Relaxed point defects in CdIn2O4 (Fd-3m)

Each is one defect in a periodic cell, named by the atoms that it adds and removes. Nearby atoms may have rearranged, and its site needn't be the most stable one. Unless it was free, the lattice is the bulk crystal's, which may come from another functional.

O in place of one Cd atom (Cd11In24O49, charge -2), loosely relaxed in r2SCAN:
84
Lattice="-9.2006 -4.6003 4.6003 -4.6003 4.6003 9.2006 -4.6003 9.2006 -4.6003" pbc="T T T"
In -4.61 6.916 -2.326
In -6.892 9.175 -2.303
O -6.808 6.955 -2.222
O -11.333 4.41 -0.185
O -4.727 6.959 -0.112
O -6.817 9.038 -0.104
In -2.26 2.287 0.005
In -9.245 4.597 -0.01
O -9 6.762 0.047
In -6.877 6.86 -0.049
O -4.468 2.166 0.12
O -7.035 4.681 0.106
Cd -8.043 10.368 1.106
Cd -8.044 1.138 1.16
O -11.197 7.224 1.711
O -4.494 0.091 2.196
O -11.637 2.145 2.169
O -2.447 2.172 2.189
O -9.057 4.739 2.175
O -6.993 6.777 2.158
In -9.154 6.922 2.229
In -4.601 2.275 2.3
In -6.892 4.606 2.269
O -9.346 -0.116 2.371
O -6.775 2.441 2.389
O -4.719 4.468 2.415
O -9.297 9.115 2.407
O -14.013 4.388 2.484
O -12.033 6.395 2.623
Cd -10.437 3.525 3.379
Cd -5.803 -1.202 3.522
Cd -5.756 8.034 3.476
O -9.376 -2.117 4.414
O -9.378 7.002 4.401
O -11.406 9.017 4.391
O -11.414 -0.11 4.46
O -4.752 2.431 4.468
O -6.783 4.519 4.454
In -9.206 -0.014 4.571
O -7.035 0.235 4.631
In -6.946 2.362 4.567
In -13.816 4.576 4.573
In -4.58 4.594 4.586
In -11.558 6.84 4.617
In -9.224 9.185 4.573
O -9.13 2.212 4.685
O -7.048 9.312 4.707
O -9.113 11.339 4.696
O -11.643 4.636 4.817
O -13.753 6.742 4.814
Cd -8.098 5.757 5.722
Cd -12.655 10.297 5.71
Cd -12.64 1.142 5.754
O -4.483 4.703 6.739
O -9.111 9.304 6.747
In -6.886 0.07 6.827
O -9.068 0.158 6.758
O -7.026 2.24 6.759
O -13.698 4.68 6.794
O -11.621 6.757 6.792
In -9.215 2.315 6.868
In -11.532 4.572 6.939
In -13.824 6.864 6.935
In -16.099 9.178 6.919
In -6.92 9.184 6.886
O -9.34 4.487 7.026
O -15.997 6.978 7.012
O -6.823 7.009 6.981
O -13.896 9.043 6.99
O -11.386 2.393 7.052
Cd -10.257 -1.223 7.997
Cd -5.718 3.49 8.076
Cd -10.343 8.032 8.052
O -9.307 2.407 9.055
O -11.372 4.452 9.099
O -13.909 6.981 9.089
In -11.479 2.257 9.215
In -9.198 4.584 9.214
In -16.127 6.921 9.199
O -11.591 0.075 9.308
O -13.666 2.166 9.33
O -7.05 4.708 9.313
O -11.609 2.164 11.36
In -13.799 2.281 11.531

O in place of one Cd atom (Cd11In24O49, charge +1, atomic moments summing to 0.9 μB), loosely relaxed in r2SCAN:
84
Lattice="-9.2006 -4.6003 4.6003 -4.6003 4.6003 9.2006 -4.6003 9.2006 -4.6003" pbc="T T T"
In -4.567 6.83 -2.339
O -6.698 7.096 -2.24
O -11.331 4.427 -0.184
O -4.689 7.076 -0.202
O -6.717 9.094 -0.173
In -6.872 6.905 -0.055
In -2.272 2.325 -0.01
In -9.229 4.608 -0.014
O -4.447 2.175 0.133
O -7.024 4.754 0.092
O -9.053 6.814 0.121
Cd -8.036 1.139 1.146
Cd -8.055 10.36 1.11
O -12.782 5.611 1.651
O -6.93 6.807 2.135
O -4.489 0.123 2.196
O -11.636 2.172 2.155
O -2.41 2.192 2.197
O -9.071 4.757 2.175
In -2.343 0.05 2.293
In -4.593 2.312 2.298
In -6.868 4.603 2.264
In -9.052 6.893 2.265
O -9.33 -0.102 2.386
O -6.772 2.437 2.398
O -4.704 4.492 2.407
O -13.663 4.73 2.44
O -12.011 6.416 2.354
O -9.401 9.002 2.356
Cd -10.363 3.454 3.42
Cd -5.793 -1.158 3.454
Cd -5.71 8.045 3.514
O -9.37 -2.117 4.439
O -11.42 -0.079 4.446
O -6.783 4.506 4.437
O -9.401 6.982 4.372
O -11.409 8.987 4.382
O -4.736 2.423 4.471
In -9.218 -0.008 4.58
In -6.92 2.335 4.567
In -4.588 4.608 4.593
In -9.214 9.179 4.558
O -7.019 0.139 4.739
O -9.089 2.181 4.704
In -13.777 4.604 4.719
In -11.513 6.864 4.723
O -7.064 9.321 4.682
O -9.115 11.348 4.7
O -11.603 4.706 4.772
O -13.664 6.772 4.771
Cd -12.641 1.173 5.744
Cd -8.054 5.742 5.73
Cd -12.628 10.356 5.726
O -4.472 4.718 6.749
O -9.109 9.275 6.727
O -9.059 0.134 6.782
O -7.019 2.262 6.764
O -13.658 4.724 6.843
O -11.607 6.774 6.843
In -6.921 0.145 6.874
In -9.213 2.328 6.878
In -13.803 6.916 6.947
In -16.095 9.198 6.913
In -6.892 9.177 6.868
O -11.378 2.419 7.034
O -9.314 4.498 7.024
In -11.486 4.593 6.962
O -15.98 6.976 6.984
O -6.808 7.017 6.978
O -13.869 9.094 6.992
Cd -10.317 -1.154 8.061
Cd -5.72 3.522 8.059
Cd -10.323 8.04 8.098
O -9.283 2.421 9.062
O -11.344 4.463 9.11
O -13.901 7.011 9.092
In -11.472 2.281 9.217
In -9.18 4.599 9.208
In -16.105 6.921 9.174
O -11.604 0.107 9.327
O -13.653 2.174 9.344
O -7.004 4.735 9.352
O -11.602 2.176 11.368
In -13.786 2.293 11.535

O in place of one Cd atom (Cd11In24O49, charge -1, atomic moments summing to 0.9 μB), loosely relaxed in r2SCAN:
84
Lattice="-9.2006 -4.6003 4.6003 -4.6003 4.6003 9.2006 -4.6003 9.2006 -4.6003" pbc="T T T"
In -4.615 6.905 -2.323
In -6.868 9.195 -2.302
O -6.809 6.972 -2.215
O -11.331 4.402 -0.192
O -4.735 6.957 -0.111
O -6.813 9.042 -0.101
In -2.259 2.299 -0.002
In -9.245 4.583 -0.01
In -6.894 6.869 -0.046
O -4.457 2.166 0.128
O -7.048 4.696 0.11
O -9.047 6.771 0.104
Cd -8.035 1.134 1.143
Cd -8.063 10.351 1.111
O -11.312 7.077 1.742
O -4.471 0.101 2.193
O -11.647 2.142 2.157
O -2.424 2.182 2.191
O -9.073 4.728 2.185
O -6.978 6.771 2.167
In -4.583 2.279 2.303
In -6.883 4.592 2.267
In -9.11 6.89 2.265
O -9.343 -0.103 2.366
O -6.767 2.428 2.388
O -4.715 4.465 2.416
O -9.362 9.047 2.383
O -13.976 4.396 2.496
O -12.291 6.576 2.564
Cd -10.407 3.453 3.399
Cd -5.775 -1.177 3.477
Cd -5.733 8.034 3.481
O -9.374 -2.111 4.4
O -11.411 -0.1 4.448
O -6.784 4.513 4.446
O -9.414 6.979 4.395
O -11.427 8.979 4.364
O -4.746 2.428 4.471
In -9.207 -0.017 4.565
In -6.933 2.357 4.557
In -13.812 4.56 4.592
In -4.578 4.596 4.584
In -9.233 9.18 4.572
O -7.014 0.207 4.674
O -9.106 2.195 4.693
In -11.537 6.847 4.707
O -7.07 9.298 4.685
O -9.13 11.33 4.688
O -11.614 4.684 4.774
O -13.703 6.749 4.796
Cd -8.079 5.748 5.726
Cd -12.653 10.304 5.716
Cd -12.642 1.135 5.752
O -4.473 4.715 6.736
O -9.124 9.293 6.734
In -6.888 0.137 6.833
O -9.047 0.157 6.759
O -7.017 2.268 6.757
O -13.679 4.682 6.785
O -11.621 6.755 6.838
In -9.212 2.323 6.869
In -11.517 4.567 6.937
In -13.834 6.862 6.94
In -16.094 9.182 6.913
In -6.921 9.179 6.874
O -11.379 2.398 7.035
O -9.333 4.489 7.02
O -16.003 6.967 6.998
O -6.821 7.014 6.97
O -13.89 9.042 6.989
Cd -10.272 -1.196 8.016
Cd -5.708 3.519 8.075
Cd -10.329 8.041 8.084
O -9.293 2.406 9.052
O -11.356 4.45 9.094
O -13.918 6.971 9.086
In -11.469 2.261 9.21
In -9.185 4.587 9.213
In -16.136 6.914 9.188
O -11.589 0.084 9.307
O -13.653 2.166 9.324
O -7.035 4.72 9.321
O -11.598 2.17 11.358
In -13.792 2.294 11.518

O in place of one In atom (Cd12In23O49, charge +1, atomic moments summing to 1.7 μB), loosely relaxed in r2SCAN:
84
Lattice="-9.2006 -4.6003 4.6003 -4.6003 4.6003 9.2006 -4.6003 9.2006 -4.6003" pbc="T T T"
In -4.617 7.01 -2.344
O -6.773 7.093 -2.179
O -4.735 6.997 -0.186
O -11.409 4.444 -0.1
O -6.77 9.102 -0.126
In -2.314 2.318 -0.016
In -9.242 4.597 0.036
In -6.915 6.919 -0.005
O -4.493 2.184 0.101
O -7.052 4.738 0.116
O -9.092 6.768 0.116
Cd -8.055 1.128 1.135
Cd -8.069 10.367 1.148
Cd -12.621 5.802 1.151
O -4.483 0.137 2.169
O -11.702 2.114 2.184
O -2.435 2.23 2.161
O -9.106 4.75 2.202
O -7.007 6.782 2.161
In -2.309 0.069 2.305
In -4.618 2.318 2.286
In -6.919 4.614 2.303
In -9.165 6.971 2.323
O -9.367 9.061 2.252
O -9.283 -0.142 2.427
O -6.798 2.438 2.385
O -4.737 4.492 2.402
O -13.924 4.556 2.426
O -11.394 7.077 2.5
Cd -5.742 -1.141 3.448
Cd -10.361 3.395 3.41
Cd -5.751 8.026 3.461
O -11.425 -0.107 4.394
O -9.335 -2.171 4.484
O -4.739 2.426 4.455
O -6.775 4.466 4.476
O -9.337 6.805 4.474
In -9.217 -0.004 4.596
In -6.918 2.301 4.564
In -13.813 4.599 4.606
In -4.591 4.592 4.583
In -11.461 6.783 4.615
O -7.046 0.132 4.662
O -9.098 2.161 4.723
O -11.632 4.638 4.717
O -13.62 6.801 4.73
O -9.079 11.589 4.731
O -6.867 9.331 4.753
O -11.135 9.092 4.905
O -9.744 9.194 5.15
Cd -12.669 1.152 5.724
Cd -8.009 5.694 5.799
Cd -12.764 10.478 5.924
O -9.467 9.294 6.554
In -6.824 0.008 6.812
O -9.004 0.093 6.807
O -7.023 2.157 6.771
O -13.682 4.692 6.764
O -4.485 4.722 6.766
O -11.626 6.698 6.77
In -9.195 2.267 6.904
In -11.514 4.521 6.903
In -13.801 6.875 6.908
In -16.113 9.177 6.913
O -11.371 2.36 7.028
O -9.327 4.439 7.033
O -15.969 7.01 7.003
O -6.784 7.029 7.013
O -13.925 9.055 7.047
Cd -5.807 3.488 7.999
Cd -10.33 -1.161 8.059
Cd -10.525 7.918 8.157
O -9.308 2.398 9.083
O -11.377 4.447 9.077
O -13.921 7.024 9.084
In -11.495 2.267 9.21
In -9.207 4.591 9.201
In -16.128 6.824 9.16
O -11.611 0.094 9.331
O -13.665 2.16 9.33
O -7.038 4.745 9.318
O -11.595 2.152 11.389
In -16.041 4.575 11.413
In -13.777 2.289 11.506

O in place of one In atom (Cd12In23O49, charge -1), loosely relaxed in r2SCAN:
84
Lattice="-9.2006 -4.6003 4.6003 -4.6003 4.6003 9.2006 -4.6003 9.2006 -4.6003" pbc="T T T"
In -4.635 6.9 -2.43
O -6.785 7.022 -2.202
O -4.716 6.953 -0.227
O -11.386 4.473 -0.11
O -6.773 9.058 -0.139
In -2.28 2.313 0.003
In -9.233 4.626 0.013
In -6.899 6.899 -0.029
O -4.477 2.204 0.107
O -7.023 4.73 0.116
O -9.067 6.782 0.091
Cd -8.126 1.146 1.11
Cd -8.065 10.334 1.146
Cd -12.609 5.752 1.182
O -4.481 0.143 2.176
O -11.682 2.129 2.215
O -2.419 2.213 2.178
O -9.089 4.818 2.232
O -7.02 6.782 2.168
In -2.297 0.025 2.294
In -4.602 2.322 2.29
In -6.914 4.611 2.295
In -9.18 7.017 2.282
O -9.342 9.066 2.289
O -6.794 2.434 2.393
O -13.93 4.494 2.414
O -4.726 4.504 2.404
In -11.436 9.271 2.381
O -9.211 -0.153 2.488
O -11.324 7.007 2.469
Cd -10.386 3.451 3.41
Cd -5.724 8.012 3.427
Cd -5.758 -1.111 3.479
O -11.389 -0.121 4.407
O -11.848 9.036 4.4
O -9.302 -2.189 4.512
O -4.725 2.439 4.455
O -6.771 4.496 4.465
In -9.182 0.004 4.618
In -6.907 2.302 4.584
In -13.784 4.566 4.567
In -4.576 4.601 4.594
In -11.607 7.004 4.618
O -9.091 2.21 4.693
O -11.593 4.784 4.692
O -13.77 6.715 4.737
O -9.046 11.51 4.73
O -7.012 0.145 4.757
O -9.341 7.218 4.84
O -9.15 8.665 5.111
Cd -12.634 1.143 5.711
Cd -7.949 5.7 5.838
Cd -12.714 10.388 5.766
O -9.055 8.963 6.56
O -9.098 0.157 6.735
O -13.666 4.678 6.728
O -7.036 2.252 6.755
O -4.466 4.722 6.769
O -11.685 6.766 6.784
In -9.201 2.312 6.884
In -11.507 4.603 6.869
In -13.852 6.874 6.911
In -16.093 9.192 6.906
O -11.389 2.427 6.993
O -9.335 4.503 7.01
O -16 7.024 6.992
O -6.709 7.005 7.034
O -13.937 9.073 7.037
Cd -10.284 -1.119 8.057
Cd -5.729 3.439 8.07
Cd -10.461 7.968 8.086
O -9.346 2.47 9.056
O -11.394 4.503 9.057
O -13.908 7.096 9.081
In -11.498 2.312 9.19
In -9.217 4.622 9.198
In -16.157 6.84 9.165
O -11.601 0.131 9.313
O -13.651 2.16 9.336
O -7.042 4.743 9.315
O -15.676 4.826 9.393
O -11.574 2.18 11.38
In -15.99 4.574 11.409
In -13.74 2.288 11.529

O in place of one In atom (Cd12In23O49, charge -3), loosely relaxed in r2SCAN:
84
Lattice="-9.2006 -4.6003 4.6003 -4.6003 4.6003 9.2006 -4.6003 9.2006 -4.6003" pbc="T T T"
In -4.614 6.834 -2.36
In -6.859 9.243 -2.287
O -6.789 7.097 -2.135
O -4.365 4.801 -2.001
O -11.359 4.489 -0.123
O -4.731 7.065 -0.11
O -6.764 9.116 -0.113
In -2.276 2.307 -0.007
In -9.204 4.597 0.024
In -6.885 6.926 0.019
O -4.47 2.176 0.113
O -7.02 4.731 0.106
O -9.057 6.764 0.132
Cd -8.098 1.142 1.118
Cd -12.613 5.724 1.184
Cd -8.056 10.351 1.179
O -4.46 0.125 2.184
O -11.588 2.2 2.197
O -2.382 2.218 2.188
O -9.044 4.717 2.166
O -6.976 6.765 2.175
O -9.363 9.027 2.186
In -11.416 9.207 2.233
In -4.577 2.308 2.272
In -6.882 4.601 2.27
O -9.292 -0.16 2.411
O -6.766 2.412 2.375
O -13.911 4.497 2.447
O -4.691 4.483 2.384
In -9.16 6.949 2.392
O -11.381 7.021 2.467
Cd -10.352 3.492 3.43
Cd -5.706 -1.164 3.479
Cd -5.763 8.04 3.476
O -12.186 9.2 4.199
O -4.701 2.42 4.437
O -6.724 4.472 4.444
O -9.33 6.706 4.448
O -9.281 -2.209 4.472
O -11.313 -0.151 4.472
In -9.183 0.004 4.55
O -7.02 0.14 4.643
In -6.891 2.311 4.557
In -13.773 4.601 4.6
In -4.554 4.583 4.567
O -9.063 2.202 4.692
O -11.619 4.692 4.749
In -11.391 6.929 4.684
O -13.621 6.75 4.764
O -6.758 9.363 4.772
O -9.031 11.649 4.775
O -11.075 8.998 5.265
Cd -12.649 1.129 5.622
Cd -8.018 5.716 5.758
Cd -12.751 10.486 5.931
O -9.075 0.127 6.678
O -7.003 2.214 6.716
O -4.462 4.706 6.743
O -13.676 4.681 6.787
In -6.942 9.176 6.834
In -9.171 2.268 6.895
In -11.502 4.531 6.899
O -11.635 6.663 6.881
In -13.787 6.867 6.926
In -16.097 9.175 6.918
O -11.369 2.358 7.007
O -9.312 4.436 7.035
O -15.958 7.017 7.001
O -6.739 6.969 7.027
O -13.938 9.057 7.05
Cd -10.378 8.059 7.958
Cd -10.196 -1.139 8.068
Cd -5.744 3.426 8.057
O -9.333 2.454 9.079
O -11.386 4.45 9.095
O -13.924 7.043 9.081
In -11.481 2.274 9.195
In -9.202 4.614 9.198
In -16.164 6.838 9.195
O -11.571 0.092 9.317
O -13.638 2.145 9.313
O -7.025 4.737 9.329
O -11.583 2.164 11.382
In -13.779 2.281 11.494

O in place of one In atom (Cd12In23O49, charge -5), loosely relaxed in r2SCAN:
84
Lattice="-9.2006 -4.6003 4.6003 -4.6003 4.6003 9.2006 -4.6003 9.2006 -4.6003" pbc="T T T"
In -4.735 6.682 -2.348
In -6.844 9.26 -2.292
O -6.869 7.133 -2.123
O -4.11 4.933 -1.39
O -11.365 4.492 -0.146
O -4.816 7.144 -0.053
O -6.818 9.152 -0.113
In -2.198 2.304 -0.014
In -9.201 4.607 0.001
In -6.937 6.973 0.036
O -4.411 2.162 0.073
O -7.031 4.767 0.131
O -9.092 6.775 0.137
Cd -8.007 1.172 1.049
Cd -12.617 5.689 1.203
Cd -8.095 10.346 1.195
O -4.445 0.156 2.14
O -11.609 2.231 2.193
O -2.324 2.239 2.175
In -4.528 2.333 2.223
O -9.045 4.714 2.153
O -7.037 6.795 2.21
O -9.426 9.046 2.212
O -9.223 -0.163 2.306
O -6.718 2.436 2.343
O -4.672 4.504 2.336
In -6.88 4.627 2.26
O -13.923 4.459 2.436
In -9.23 6.944 2.392
O -11.386 6.99 2.427
Cd -5.66 -1.176 3.408
Cd -10.401 3.561 3.433
Cd -5.794 8.046 3.509
O -12.489 8.935 4.04
O -9.197 -2.245 4.398
In -9.061 0.017 4.417
O -4.67 2.441 4.402
O -6.69 4.506 4.431
O -11.135 -0.197 4.478
In -6.846 2.332 4.533
In -4.506 4.595 4.51
O -9.388 6.733 4.452
O -6.934 0.162 4.592
O -9.003 2.261 4.587
In -13.77 4.629 4.594
O -11.627 4.757 4.748
O -6.837 9.358 4.813
O -9.068 11.628 4.811
O -13.716 6.702 4.854
In -11.38 7.295 4.853
Cd -12.659 1.074 5.426
Cd -8.03 5.756 5.722
Cd -12.494 10.273 5.751
O -10.684 9.051 5.989
O -9.125 0.193 6.477
O -6.992 2.213 6.694
O -4.438 4.684 6.699
In -6.903 -0.026 6.838
In -9.183 2.281 6.808
O -13.705 4.647 6.834
O -11.375 2.35 6.942
In -11.513 4.525 6.856
In -16.062 9.172 6.886
O -9.291 4.442 6.988
O -11.689 6.617 6.969
In -13.825 6.83 6.967
O -16.014 7.006 7.047
O -6.71 6.98 6.992
O -13.932 9.047 7.044
Cd -10.353 8.114 7.93
Cd -5.719 3.412 8.028
Cd -10.016 -1.069 8.06
O -9.263 2.433 9.027
In -11.415 2.256 9.142
O -11.333 4.423 9.072
O -13.95 7.038 9.115
In -9.149 4.595 9.153
In -16.192 6.861 9.23
O -11.54 0.088 9.281
O -13.602 2.147 9.276
O -6.975 4.739 9.297
O -11.555 2.159 11.33
In -13.745 2.263 11.444
In -16.084 4.611 11.48

O in place of one In atom (Cd12In23O49, charge +2, atomic moments summing to 0.8 μB), loosely relaxed in r2SCAN:
84
Lattice="-9.2006 -4.6003 4.6003 -4.6003 4.6003 9.2006 -4.6003 9.2006 -4.6003" pbc="T T T"
In -4.627 6.997 -2.33
O -6.774 7.075 -2.175
O -4.727 6.995 -0.178
O -11.431 4.444 -0.093
O -6.765 9.09 -0.129
In -2.309 2.315 -0.011
In -6.913 6.91 -0.003
O -4.487 2.184 0.101
In -9.26 4.594 0.051
O -7.07 4.731 0.12
O -9.099 6.778 0.135
Cd -8.049 1.128 1.138
Cd -8.042 10.388 1.109
Cd -12.618 5.823 1.161
O -11.709 2.093 2.146
O -4.479 0.132 2.167
O -2.432 2.221 2.165
O -9.113 4.75 2.223
O -7.005 6.774 2.165
In -2.307 0.06 2.303
In -4.614 2.314 2.287
In -6.916 4.602 2.304
In -9.15 6.956 2.333
O -9.32 9.085 2.292
O -9.307 -0.138 2.412
O -6.796 2.43 2.392
O -13.914 4.541 2.414
O -4.739 4.487 2.409
O -11.358 7.096 2.506
Cd -5.746 -1.139 3.438
Cd -10.372 3.368 3.406
Cd -5.709 7.997 3.425
O -11.425 -0.107 4.397
O -9.331 -2.165 4.484
O -4.743 2.425 4.459
O -6.782 4.471 4.477
O -9.331 6.914 4.511
In -9.215 -0.004 4.596
In -6.919 2.302 4.57
In -13.806 4.599 4.599
In -4.597 4.593 4.59
In -11.478 6.798 4.624
O -7.029 0.127 4.684
O -9.096 2.157 4.721
O -11.617 4.655 4.707
O -13.629 6.803 4.723
O -6.895 9.299 4.702
O -9.122 11.478 4.731
O -11.104 9.115 4.884
O -9.719 9.193 5.124
Cd -12.665 1.141 5.738
Cd -8.016 5.699 5.794
Cd -12.787 10.487 5.93
O -9.426 9.27 6.519
In -6.832 0.022 6.827
O -9.004 0.095 6.81
O -7.018 2.157 6.775
O -13.678 4.703 6.757
O -4.488 4.718 6.774
O -11.632 6.716 6.771
In -9.196 2.273 6.901
In -11.51 4.532 6.902
In -13.806 6.882 6.907
In -16.116 9.188 6.911
O -11.372 2.37 7.025
O -9.328 4.448 7.023
O -15.976 7.015 6.998
O -6.786 7.028 7.01
O -13.931 9.06 7.063
Cd -5.8 3.483 8.011
Cd -10.344 -1.15 8.056
Cd -10.523 7.918 8.169
O -9.309 2.404 9.078
O -11.376 4.456 9.072
In -16.151 6.838 9.141
O -13.951 7.009 9.091
In -11.496 2.276 9.207
In -9.204 4.596 9.196
O -11.617 0.102 9.332
O -13.668 2.161 9.333
O -7.03 4.74 9.321
O -11.602 2.159 11.387
In -16.057 4.562 11.425
In -13.781 2.287 11.509

O in place of one In atom (Cd12In23O49, charge -2, atomic moments summing to 0.9 μB), relaxed in r2SCAN:
84
Lattice="-9.2006 -4.6003 4.6003 -4.6003 4.6003 9.2006 -4.6003 9.2006 -4.6003" pbc="T T T"
In -4.587 6.845 -2.35
In -6.865 9.232 -2.296
O -6.768 7.08 -2.137
O -11.343 4.497 -0.122
O -4.738 7.048 -0.11
O -6.77 9.112 -0.119
In -2.287 2.284 -0.01
In -9.198 4.591 0.022
In -6.885 6.917 0.021
O -4.479 2.165 0.119
O -7.014 4.727 0.107
O -9.053 6.751 0.105
Cd -8.129 1.121 1.131
Cd -12.624 5.705 1.171
Cd -8.041 10.37 1.165
O -9.364 9.006 2.105
O -4.467 0.1 2.174
O -11.579 2.184 2.199
O -2.407 2.195 2.181
O -9.053 4.727 2.164
O -6.977 6.768 2.176
In -4.598 2.292 2.277
In -6.885 4.596 2.269
O -9.297 -0.175 2.443
O -6.787 2.407 2.372
O -4.701 4.47 2.392
In -9.143 6.951 2.369
O -13.915 4.511 2.462
O -11.42 7.066 2.488
Cd -10.326 3.456 3.413
Cd -5.723 -1.164 3.483
Cd -5.749 8.031 3.463
O -11.425 9.851 4.323
O -4.719 2.412 4.438
O -6.75 4.471 4.443
O -9.339 6.706 4.429
O -9.294 -2.218 4.49
O -11.333 -0.167 4.502
In -6.913 2.312 4.542
In -9.209 -0.015 4.585
O -7.053 0.136 4.617
In -13.801 4.592 4.607
In -4.577 4.574 4.578
In -11.389 6.749 4.625
O -9.084 2.173 4.709
O -11.639 4.607 4.748
O -13.593 6.789 4.736
O -6.695 9.37 4.781
O -8.998 11.68 4.785
O -11.305 8.916 5.287
Cd -12.661 1.131 5.649
Cd -8.019 5.72 5.763
Cd -12.911 10.636 6.045
O -7.012 2.205 6.698
In -6.812 -0.001 6.763
O -9.011 0.11 6.779
O -13.675 4.702 6.776
O -4.476 4.699 6.755
O -11.601 6.682 6.819
In -6.941 9.165 6.837
In -9.179 2.279 6.885
In -11.513 4.525 6.916
In -13.769 6.88 6.911
In -16.117 9.166 6.924
O -11.372 2.352 7.011
O -9.324 4.442 7.032
O -15.947 7.012 7.001
O -6.752 6.968 7.03
O -13.941 9.055 7.028
O -8.988 9.381 7.11
Cd -10.362 8.05 8.001
Cd -10.281 -1.173 8.051
Cd -5.757 3.396 8.058
O -9.352 2.433 9.062
O -11.4 4.444 9.095
O -13.892 7.048 9.058
In -11.509 2.263 9.189
In -9.218 4.613 9.193
In -16.137 6.833 9.194
O -11.589 0.081 9.32
O -13.656 2.135 9.321
O -7.04 4.712 9.323
O -11.581 2.152 11.374
In -13.782 2.276 11.507

O in place of one In atom (Cd12In23O49, charge -4, atomic moments summing to 0.9 μB), loosely relaxed in r2SCAN:
84
Lattice="-9.2006 -4.6003 4.6003 -4.6003 4.6003 9.2006 -4.6003 9.2006 -4.6003" pbc="T T T"
In -4.667 6.787 -2.348
O -6.834 7.121 -2.137
O -4.211 4.885 -1.581
O -11.365 4.49 -0.143
O -4.776 7.121 -0.086
O -6.793 9.138 -0.119
In -2.228 2.318 -0.022
In -9.203 4.607 0.008
In -6.917 6.953 0.021
O -4.433 2.171 0.079
O -7.027 4.751 0.112
O -9.081 6.777 0.141
Cd -8.032 1.163 1.067
Cd -12.607 5.719 1.188
Cd -8.079 10.348 1.183
O -4.45 0.151 2.149
O -11.601 2.224 2.193
O -2.34 2.24 2.174
In -4.544 2.33 2.234
O -9.043 4.719 2.158
O -7.009 6.782 2.188
O -9.385 9.048 2.23
O -9.245 -0.153 2.343
In -2.25 0.059 2.304
O -4.679 4.502 2.345
In -6.879 4.616 2.259
In -11.456 9.195 2.267
O -6.736 2.427 2.356
O -13.912 4.48 2.429
O -11.378 6.999 2.443
In -9.197 6.95 2.396
Cd -5.673 -1.165 3.431
Cd -10.375 3.534 3.436
Cd -5.783 8.045 3.493
O -12.345 8.961 4.141
O -9.227 -2.221 4.419
O -4.673 2.437 4.41
O -6.699 4.491 4.435
O -11.199 -0.164 4.464
In -9.101 0.008 4.475
In -6.851 2.322 4.546
In -4.517 4.595 4.525
O -9.362 6.75 4.461
O -6.956 0.151 4.63
O -9.017 2.231 4.627
In -13.773 4.622 4.592
O -11.619 4.759 4.734
O -13.691 6.713 4.816
In -11.403 7.131 4.76
O -6.83 9.358 4.784
O -9.064 11.611 4.79
Cd -12.668 1.082 5.47
Cd -8.022 5.74 5.729
Cd -12.547 10.335 5.786
O -10.703 9.043 5.882
O -9.088 0.16 6.562
O -6.989 2.212 6.711
O -4.441 4.701 6.71
In -9.173 2.272 6.837
O -13.693 4.66 6.807
In -11.509 4.525 6.86
O -11.674 6.635 6.919
In -13.818 6.846 6.947
In -16.066 9.183 6.89
In -6.892 9.203 6.851
O -11.372 2.35 6.951
O -9.3 4.438 6.996
O -15.992 7.018 7.024
O -6.717 6.985 6.996
O -13.921 9.057 7.042
Cd -10.384 8.079 7.924
Cd -5.718 3.435 8.037
Cd -10.058 -1.082 8.072
O -9.279 2.435 9.042
O -11.349 4.434 9.068
O -13.947 7.039 9.101
In -11.433 2.262 9.153
In -9.165 4.602 9.162
In -16.189 6.853 9.208
O -11.543 0.091 9.288
O -13.609 2.152 9.281
O -6.989 4.749 9.304
O -11.563 2.169 11.345
In -13.754 2.276 11.453

Cd in place of one O atom (Cd13In24O47, charge +2), loosely relaxed in r2SCAN:
84
Lattice="-9.2006 -4.6003 4.6003 -4.6003 4.6003 9.2006 -4.6003 9.2006 -4.6003" pbc="T T T"
In -4.56 6.933 -2.239
In -6.889 9.237 -2.244
O -6.73 7.073 -2.149
O -4.666 7.093 -0.092
O -6.721 9.131 -0.086
In -2.326 2.351 -0.005
O -11.389 4.592 -0.006
In -9.143 4.657 0.042
In -6.836 6.944 0.033
O -4.462 2.151 0.129
Cd -13.632 4.84 0.18
O -6.974 4.777 0.161
O -9.031 6.836 0.183
Cd -8.022 1.151 1.145
Cd -8.013 10.395 1.18
Cd -11.89 6.135 1.85
O -4.443 0.112 2.174
O -11.607 2.211 2.192
O -2.413 2.184 2.175
O -9.059 4.804 2.226
O -6.919 6.811 2.219
In -11.508 0.021 2.29
In -4.586 2.296 2.314
In -6.851 4.616 2.331
O -9.332 -0.097 2.406
O -6.761 2.436 2.401
O -13.814 4.58 2.41
In -9.021 6.979 2.357
O -9.352 9.112 2.427
O -4.691 4.468 2.453
Cd -5.719 -1.164 3.438
Cd -10.327 3.468 3.472
Cd -5.682 8.103 3.503
O -11.373 9.109 4.445
O -9.32 -2.2 4.477
O -11.394 -0.097 4.466
In -6.922 2.263 4.541
O -4.73 2.408 4.511
O -6.765 4.458 4.517
O -9.316 7.096 4.484
In -9.219 -0.005 4.581
In -4.59 4.58 4.638
In -13.753 4.66 4.646
In -9.201 9.304 4.597
O -7.038 0.071 4.692
O -9.096 2.164 4.702
O -11.571 4.803 4.738
O -7.038 9.378 4.707
O -9.075 11.557 4.724
O -13.617 6.839 4.767
In -11.446 6.975 4.766
Cd -12.653 1.151 5.777
Cd -8.049 5.759 5.75
Cd -12.621 10.393 5.784
O -7.116 2.053 6.682
O -9.107 0.075 6.761
O -13.638 4.777 6.819
O -9.092 9.377 6.76
In -6.94 -0.066 6.859
In -9.258 2.265 6.876
In -11.468 4.617 6.945
O -4.474 4.716 6.914
O -11.581 6.812 6.873
In -16.043 9.241 6.912
O -11.398 2.438 7.038
O -9.282 4.459 7.033
In -13.768 6.943 6.959
O -6.785 7.046 7.013
O -15.95 7.078 7.075
O -13.886 9.132 7.079
Cd -5.955 3.272 7.838
Cd -10.359 -1.165 8.076
Cd -10.295 8.1 8.113
O -9.288 2.409 9.067
O -11.347 4.468 9.106
O -13.891 7.092 9.13
In -11.485 2.297 9.212
In -9.162 4.581 9.207
In -16.038 6.934 9.242
O -13.67 2.15 9.339
O -6.886 4.714 9.323
O -11.623 0.112 9.357
O -11.622 2.186 11.386
In -13.803 2.351 11.474
